Relaxed crystal structures

K3SbSe4 (Cmc21), relaxed in r2SCAN+rVV10:
{"group": "Cmc2_1", "cell": {"a": 11.033, "b": 11.498, "c": 7.927}, "sites": [["K", "4a", 0, 0.2153, 0], ["K", "8b", 0.231, 0.4792, 0.0093], ["Sb", "4a", 0, 0.2524, 0.5003], ["Se", "4a", 0, 0.0642, 0.3411], ["Se", "4a", 0, 0.419, 0.297], ["Se", "8b", 0.1844, 0.2639, 0.6821]]}

K3BiO4 (P2/c), relaxed in r2SCAN+rVV10:
{"group": "P2/c", "cell": {"a": 6.575, "b": 7.372, "c": 5.918, "beta": 109.16}, "sites": [["Bi", "2e", 0, 0.1198, 0.25], ["K", "2e", 0, 0.6126, 0.25], ["K", "2f", 0.5, 0.8903, 0.25], ["K", "2f", 0.5, 0.3924, 0.25], ["O", "4g", 0.1795, 0.0935, 0.9949], ["O", "4g", 0.2179, 0.3117, 0.4412]]}

RbK3S4 (P-3m1), relaxed in r2SCAN+rVV10:
{"group": "P-3m1", "cell": {"a": 5.065, "c": 10.946}, "sites": [["Rb", "1a", 0, 0, 0], ["K", "1b", 0, 0, 0.5], ["K", "2d", "1/3", "2/3", 0.2608], ["S", "2d", "1/3", "2/3", 0.8382], ["S", "2d", "1/3", "2/3", 0.6425]]}

RbK3(O2)2 (C2), relaxed in r2SCAN+rVV10:
{"group": "C2", "cell": {"a": 6.767, "b": 7, "c": 6.492, "beta": 87.85}, "sites": [["Rb", "2a", 0, 0.16, 0], ["K", "2a", 0, 0.669, 0], ["K", "2b", 0, 0.8468, 0.5], ["K", "2b", 0, 0.3491, 0.5], ["O", "4c", 0.7456, 0.0947, 0.6737], ["O", "4c", 0.7397, 0.9209, 0.8096]]}

RbK3S4 (C2), relaxed in r2SCAN+rVV10:
{"group": "C2", "cell": {"a": 8.317, "b": 8.617, "c": 7.141, "beta": 88.36}, "sites": [["Rb", "2a", 0, 0.147, 0], ["K", "2a", 0, 0.6544, 0], ["K", "2b", 0, 0.852, 0.5], ["K", "2b", 0, 0.3542, 0.5], ["S", "4c", 0.7472, 0.0988, 0.6474], ["S", "4c", 0.7445, 0.9061, 0.8331]]}

RbK3Se4 (C2), relaxed in r2SCAN+rVV10:
{"group": "C2", "cell": {"a": 8.935, "b": 9.398, "c": 6.485, "beta": 87.68}, "sites": [["Rb", "2a", 0, 0.145, 0], ["K", "2a", 0, 0.6519, 0], ["K", "2b", 0, 0.8558, 0.5], ["K", "2b", 0, 0.3607, 0.5], ["Se", "4c", 0.7488, 0.0994, 0.6091], ["Se", "4c", 0.7445, 0.9091, 0.8617]]}

CsK3S4 (P-3m1), relaxed in r2SCAN+rVV10:
{"group": "P-3m1", "cell": {"a": 5.085, "c": 11.432}, "sites": [["Cs", "1a", 0, 0, 0], ["K", "1b", 0, 0, 0.5], ["K", "2d", "1/3", "2/3", 0.2728], ["S", "2d", "1/3", "2/3", 0.8219], ["S", "2d", "1/3", "2/3", 0.6348]]}

CsK3Se4 (C2), relaxed in r2SCAN+rVV10:
{"group": "C2", "cell": {"a": 9.069, "b": 9.504, "c": 6.633, "beta": 84.95}, "sites": [["Cs", "2a", 0, 0.145, 0], ["K", "2a", 0, 0.6626, 0], ["K", "2b", 0, 0.8613, 0.5], ["K", "2b", 0, 0.3708, 0.5], ["Se", "4c", 0.748, 0.1087, 0.5971], ["Se", "4c", 0.7348, 0.9188, 0.8413]]}
